Relaxed structures from a DFT study of the aqueous cleavage of the Si-O bond of Si(OSiH3)2F-OSiH3 (a cluster model of SiO2) by water (helped by F⁻); 3 further explicit waters

They can include metastable forms and fragments. Learned potentials proposed many of the starting structures.

The reactants' complex (2 F, 17 H, 7 O and 4 Si atoms, charge -1, singlet), relaxed in B3LYP-D4 in a continuum of water:
30
pbc="F F F"
F 0.281 -3.036 -2.719
Si 0.233 -1.831 -1.642
O 1.125 -0.671 -2.31
Si 1.742 0.86 -2.195
O 0.862 -2.466 -0.303
Si 2.038 -2.369 0.852
O -1.334 -1.489 -1.511
Si -2.498 -0.317 -1.491
O -1.226 -0.688 2.092
F 0.175 0.369 0.16
O 1.911 1.331 1.891
O -0.919 2.733 0.285
O -2.369 1.844 2.527
H 2.643 1.002 -1.034
H 2.545 1.041 -3.431
H 0.671 1.877 -2.186
H 1.44 -1.967 2.142
H 3.077 -1.401 0.439
H 2.638 -3.717 0.989
H -2.945 -0.063 -0.107
H -3.638 -0.83 -2.287
H -1.988 0.927 -2.109
H -0.586 -0.958 2.766
H -1.444 2.879 -0.516
H 1.427 1.3 2.729
H 1.281 0.948 1.228
H -0.502 1.836 0.163
H -0.673 -0.335 1.341
H -1.939 2.266 1.751
H -2.027 0.923 2.488

The products' complex (2 F, 17 H, 7 O and 4 Si atoms, charge -1, singlet), relaxed in B3LYP-D4 in a continuum of water:
30
pbc="F F F"
F -2.974 -2.139 0.54
Si -1.523 -1.461 0.363
O -0.821 -1.458 1.815
Si -0.864 -1.475 3.464
O -1.78 0.062 -0.136
Si -1.657 1.651 0.337
O 1.509 0.391 0.026
Si 2.226 0.148 1.491
O -2.001 0.209 -3.121
F 1.374 -1.484 -1.654
O 1.746 2.411 -1.82
O 0.738 0.34 -3.479
O -0.759 -2.351 -0.726
H 0.47 -1.884 3.953
H -1.197 -0.121 3.964
H -1.891 -2.443 3.917
H -3.032 2.18 0.494
H -0.938 1.745 1.625
H -0.955 2.402 -0.721
H 3.538 0.844 1.543
H 2.44 -1.301 1.731
H 1.364 0.709 2.558
H -2.07 0.081 -2.16
H 1.708 1.765 -1.075
H 0.997 -0.392 -2.865
H 2.691 2.541 -1.988
H 1.495 -0.369 -0.642
H -1.028 0.283 -3.277
H 1.072 1.143 -3.023
H 0.121 -2.027 -1.132

An intermediate (2 F, 17 H, 7 O and 4 Si atoms, charge -1, singlet), relaxed in B3LYP-D4 in a continuum of water:
30
pbc="F F F"
F 1.086 -1.453 -1.637
Si 0.658 -0.009 -0.729
O 1.811 0.846 -1.564
Si 2.9 0.447 -2.734
O 1.042 -0.804 0.691
Si 1.774 -2.267 0.954
O -0.907 -0.122 -1.309
Si -1.539 -1.029 -2.544
O -0.841 -0.394 2.8
F 0.249 1.391 0.157
O -1.078 2.258 3.64
O -2.007 2.675 1.069
O -2.82 -0.02 0.859
H 3.66 1.684 -3.042
H 3.852 -0.589 -2.266
H 2.23 -0.018 -3.972
H 1.973 -2.363 2.42
H 3.092 -2.34 0.283
H 0.919 -3.395 0.517
H -1.567 -2.472 -2.209
H -0.79 -0.816 -3.804
H -2.933 -0.556 -2.721
H -0.836 0.524 3.157
H -2.529 1.843 1.03
H -1.417 2.529 2.75
H -0.244 2.74 3.748
H -1.17 2.398 0.643
H -0.129 -0.414 2.129
H -2.208 -0.23 1.604
H -2.231 -0.046 0.078

An intermediate (2 F, 17 H, 7 O and 4 Si atoms, charge -1, singlet), relaxed in B3LYP-D4 in a continuum of water:
30
pbc="F F F"
F 0.13 0.834 2.372
Si 0.234 -0.11 0.919
O -0.967 -1.119 1.436
Si -2.011 -1.121 2.711
O -0.183 1.209 -0.014
Si -0.101 2.835 0.283
O 1.844 -0.393 1.177
Si 2.927 0.041 2.342
O -0.378 -1.154 -4.093
F -1.582 -1.889 -1.884
O -2.662 0.496 -1.435
O 1.764 -0.302 -2.639
O 0.365 -1.166 -0.578
H -1.291 -1.303 3.995
H -2.932 -2.264 2.508
H -2.799 0.134 2.76
H -0.307 3.509 -1.021
H -1.163 3.268 1.221
H 1.228 3.206 0.824
H 2.527 -0.484 3.67
H 3.081 1.513 2.418
H 4.227 -0.56 1.959
H -0.9 -1.448 -3.297
H -0.894 -0.432 -4.482
H -2.376 -0.425 -1.651
H -1.879 0.855 -0.982
H 2.542 -0.832 -2.871
H 1.058 -0.574 -3.282
H 0.99 -0.839 -1.291
H -0.491 -1.483 -1.075

An intermediate (2 F, 17 H, 7 O and 4 Si atoms, charge -1, singlet), relaxed in B3LYP-D4 in a continuum of water:
30
pbc="F F F"
F 2.222 0.41 0.05
Si 0.555 0.49 -0.371
O -1.158 0.533 -0.815
Si -2.005 1.715 -1.573
O 0.758 2.043 -0.951
Si 2.018 3.093 -1.056
O 0.17 0.26 1.253
Si -1.274 0.4 2.048
O 1.808 -1.632 2.463
F -0.947 -3.831 0.44
O -2.446 -1.955 -1.031
O 1.309 -3.06 0.208
O 0.818 -0.866 -1.343
H -1.492 1.996 -2.939
H -3.402 1.223 -1.704
H -2.041 2.986 -0.807
H 3.107 2.559 -1.911
H 2.567 3.425 0.282
H 1.492 4.334 -1.676
H -2.207 -0.699 1.714
H -1.921 1.707 1.786
H -0.946 0.316 3.493
H 1.578 -2.636 1.067
H -1.931 -2.587 -0.493
H 1.23 -2.297 -0.422
H -2.008 -1.088 -0.889
H 1.346 -0.847 2.089
H 2.73 -1.354 2.577
H 0.039 -3.508 0.355
H 0.033 -1.131 -1.844
